Relaxed surfaces of TaPd4NiAu4 (Amm2)

Miller indices refer to the conventional cell with roughly a = 4.0 Å, b = 4.0 Å, c = 20.1 Å. A slab's termination, or an adsorbate's site, needn't be the most stable one. Unless it was free, the lattice is the bulk crystal's, which may come from another functional.

A (001) slab (8 Au, 2 Ni, 8 Pd and 2 Ta atoms), relaxed in r2SCAN with the first 8 atoms held:
20
Lattice="3.972 0 0 0 3.9781 0 0 0 32.6278" pbc="T T F"
Pd 1.986 0 13.248
Ni 0 1.989 13.201
Au 0 0 15.25
Au 1.986 1.989 15.178
Au 1.986 0 17.378
Au 0 1.989 17.465
Pd 0 0 19.521
Pd 1.986 1.989 19.508
Au 0 0 7.469
Au 1.986 1.989 7.577
Pd 1.986 0 9.588
Pd 0 1.989 9.59
Ta 0 0 11.468
Pd 1.986 1.989 11.454
Ta 1.986 0 21.385
Pd 0 1.989 21.407
Ni 1.986 1.989 23.126
Pd 0 0 23.185
Au 0 1.989 25.061
Au 1.986 0 25.179

A (001) slab (4 Au, 1 Ni, 4 Pd and 1 Ta atoms), relaxed in RPBE with the first 2 atoms held:
10
Lattice="4.035 0 0 0 4.0455 0 0 0 22.8463" pbc="T T F"
Ta 0 0 11.53
Pd 2.018 2.023 11.538
Au 0 0 7.462
Au 2.018 2.023 7.584
Pd 2.018 0 9.635
Pd 0 2.023 9.638
Ni 0 2.023 13.288
Pd 2.018 0 13.352
Au 2.018 2.023 15.271
Au 0 0 15.403

A (001) slab with CO added as an adsorbate (8 Au, 1 C, 2 Ni, 1 O, 8 Pd and 2 Ta atoms), relaxed in RPBE with the first 12 atoms held:
22
Lattice="4.035 4.0455 0 -4.035 4.0455 0 0 0 22.8463" pbc="T T F"
Au 0 0 6.193
Au 0 4.046 6.193
Au -2.018 2.023 6.325
Au 2.018 2.023 6.325
Pd -2.018 4.046 8.244
Pd 2.018 4.046 8.244
Ni 0 2.023 8.308
Ni 0 6.068 8.308
Ta 0 0 10.066
Pd -2.018 2.023 10.059
Pd 2.018 2.023 10.059
Ta 0 4.046 10.066
Pd 0.019 2.023 11.959
Pd 2.017 4.025 11.963
Pd -2.018 4.066 11.963
Pd -0.021 6.068 11.96
Au 2.016 6.068 13.99
Au -0.001 0.001 14.082
Au -0.001 4.045 14.082
Au 2.018 2.023 14.167
C 1.996 2.023 16.2
O 1.971 2.023 17.348

A (001) slab with CO added as an adsorbate (8 Au, 1 C, 2 Ni, 1 O, 8 Pd and 2 Ta atoms), relaxed in RPBE with the first 12 atoms held:
22
Lattice="4.035 4.0455 0 -4.035 4.0455 0 0 0 22.8463" pbc="T T F"
Au 0 0 6.212
Au 0 4.046 6.212
Au -2.018 2.023 6.334
Au 2.018 2.023 6.334
Pd 0 2.023 8.388
Pd -2.018 4.046 8.385
Pd 2.018 4.046 8.385
Pd 0 6.068 8.388
Ta 0 0 10.28
Pd -2.018 2.023 10.288
Pd 2.018 2.023 10.288
Ta 0 4.046 10.28
Ni -0.026 2.023 12.038
Ni 0.027 6.069 12.038
Pd -2.017 3.996 12.105
Pd 2.018 4.096 12.105
Au 2.018 2.023 13.968
Au 0 0 14.088
Au 0 4.046 14.088
Au -2.016 2.024 14.233
C 2.019 6.057 16.265
O 2.016 6.041 17.414

A (001) slab with CO added as an adsorbate (8 Au, 1 C, 2 Ni, 1 O, 8 Pd and 2 Ta atoms), relaxed in RPBE with the first 12 atoms held:
22
Lattice="4.035 4.0455 0 -4.035 4.0455 0 0 0 22.8463" pbc="T T F"
Au 0 0 6.193
Au 0 4.046 6.193
Au -2.018 2.023 6.325
Au 2.018 2.023 6.325
Pd -2.018 4.046 8.244
Pd 2.018 4.046 8.244
Ni 0 2.023 8.308
Ni 0 6.068 8.308
Ta 0 0 10.066
Pd -2.018 2.023 10.059
Pd 2.018 2.023 10.059
Ta 0 4.046 10.066
Pd -2.01 4.031 11.944
Pd 0.014 6.063 11.94
Pd -0.016 2.004 11.973
Pd 2.035 4.063 11.975
Au -2.002 6.056 13.977
Au -1.938 1.948 14.112
Au 0.026 4.024 14.084
Au -4.011 4.025 14.27
C 1.251 6.836 15.82
O 1.155 6.923 16.973
